Relaxed crystal structures

Tm2Ni12As7 (P-6), relaxed in r2SCAN:
{"group": "P-6", "cell": {"a": 9.27, "c": 3.776}, "sites": [["Tm", "1a", 0, 0, 0], ["Tm", "1d", "1/3", "2/3", 0.5], ["Ni", "3j", 0.1041, 0.3922, 0], ["Ni", "3j", 0.3868, 0.2058, 0], ["Ni", "3k", 0.0446, 0.7608, 0.5], ["Ni", "3k", 0.5505, 0.1217, 0.5], ["As", "1e", "2/3", "1/3", 0], ["As", "3j", 0.0729, 0.6225, 0], ["As", "3k", 0.2585, 0.0362, 0.5]]}

Tm3Ni6Al2 (Im-3m), relaxed in r2SCAN:
{"group": "Im-3m", "cell": {"a": 8.772}, "sites": [["Tm", "12e", 0.2939, 0, 0], ["Ni", "24h", 0, 0.3347, 0.3347], ["Al", "8c", 0.25, 0.25, 0.25]]}

Tm3Ni6Si2 (Im-3m), relaxed in r2SCAN:
{"group": "Im-3m", "cell": {"a": 8.626}, "sites": [["Tm", "12e", 0.2873, 0, 0], ["Ni", "24h", 0, 0.3303, 0.3303], ["Si", "8c", 0.25, 0.25, 0.25]]}

Tm6Ni16Si7 (Fm-3m), relaxed in r2SCAN:
{"group": "Fm-3m", "cell": {"a": 11.578}, "sites": [["Tm", "24e", 0.2108, 0, 0], ["Ni", "32f", 0.1713, 0.1713, 0.1713], ["Ni", "32f", 0.3793, 0.3793, 0.3793], ["Si", "4b", 0.5, 0.5, 0.5], ["Si", "24d", 0, 0.25, 0.25]]}

Tm3Ni6Ge2 (Im-3m), relaxed in r2SCAN:
{"group": "Im-3m", "cell": {"a": 8.708}, "sites": [["Tm", "12e", 0.2881, 0, 0], ["Ni", "24h", 0, 0.3351, 0.3351], ["Ge", "8c", 0.25, 0.25, 0.25]]}

Tm6Ni16Zn7 (Fm-3m), relaxed in r2SCAN:
{"group": "Fm-3m", "cell": {"a": 11.802}, "sites": [["Tm", "24e", 0.2193, 0, 0], ["Ni", "32f", 0.175, 0.175, 0.175], ["Ni", "32f", 0.3751, 0.3751, 0.3751], ["Zn", "4b", 0.5, 0.5, 0.5], ["Zn", "24d", 0, 0.25, 0.25]]}

Tm6Ni12Zn4C (Im-3m), no spin, relaxed in r2SCAN:
{"group": "Im-3m", "cell": {"a": 8.697}, "sites": [["Tm", "12e", 0.2851, 0, 0], ["Ni", "24h", 0, 0.3397, 0.3397], ["Zn", "8c", 0.25, 0.25, 0.25], ["C", "2a", 0, 0, 0]]}

Tm3Ni6Zn2 (Im-3m), no spin, relaxed in r2SCAN:
{"group": "Im-3m", "cell": {"a": 8.738}, "sites": [["Tm", "12e", 0.2962, 0, 0], ["Ni", "24h", 0, 0.3387, 0.3387], ["Zn", "8c", 0.25, 0.25, 0.25]]}

Tm3Ni6Zn2 (Im-3m), relaxed in r2SCAN:
{"group": "Im-3m", "cell": {"a": 8.737}, "sites": [["Tm", "12e", 0.2961, 0, 0], ["Ni", "24h", 0, 0.3387, 0.3387], ["Zn", "8c", 0.25, 0.25, 0.25]]}

Tm6Ni13Zn3 (R-3m), relaxed in r2SCAN:
{"group": "R-3m", "cell": {"a": 12.3, "c": 7.552}, "sites": [["Tm", "18h", 0.097, 0.903, 0.2016], ["Ni", "18h", 0.8878, 0.1122, 0.4505], ["Ni", "18f", 0.3381, 0, 0], ["Ni", "3b", 0, 0, 0.5], ["Zn", "9d", 0.5, 0, 0.5]]}

Tm3Ni6Cu2 (Im-3m), relaxed in r2SCAN:
{"group": "Im-3m", "cell": {"a": 8.656}, "sites": [["Tm", "12e", 0.2937, 0, 0], ["Ni", "24h", 0, 0.3388, 0.3388], ["Cu", "8c", 0.25, 0.25, 0.25]]}

Tm6Ni13Zn3 (R-3m), relaxed in r2SCAN:
{"group": "R-3m", "cell": {"a": 9.989, "c": 11.97}, "sites": [["Tm", "18h", 0.1783, 0.8217, 0.4629], ["Ni", "18h", 0.9172, 0.0828, 0.3424], ["Ni", "18f", 0.2588, 0, 0], ["Ni", "3b", 0, 0, 0.5], ["Zn", "9d", 0.5, 0, 0.5]]}

Tm6Ni13Zn3 (C2/m), no spin, relaxed in r2SCAN:
{"group": "C2/m", "cell": {"a": 9.934, "b": 9.672, "c": 7.011, "beta": 90.56}, "sites": [["Tm", "4i", 0.1308, 0, 0.6205], ["Tm", "8j", 0.1244, 0.2969, 0.8598], ["Ni", "2a", 0, 0, 0], ["Ni", "4h", 0, 0.2486, 0.5], ["Ni", "4i", 0.2312, 0, 0.9819], ["Ni", "8j", 0.115, 0.1263, 0.2388], ["Ni", "8j", 0.1328, 0.3778, 0.2489], ["Zn", "2d", 0, 0.5, 0.5], ["Zn", "4f", 0.25, 0.25, 0.5]]}
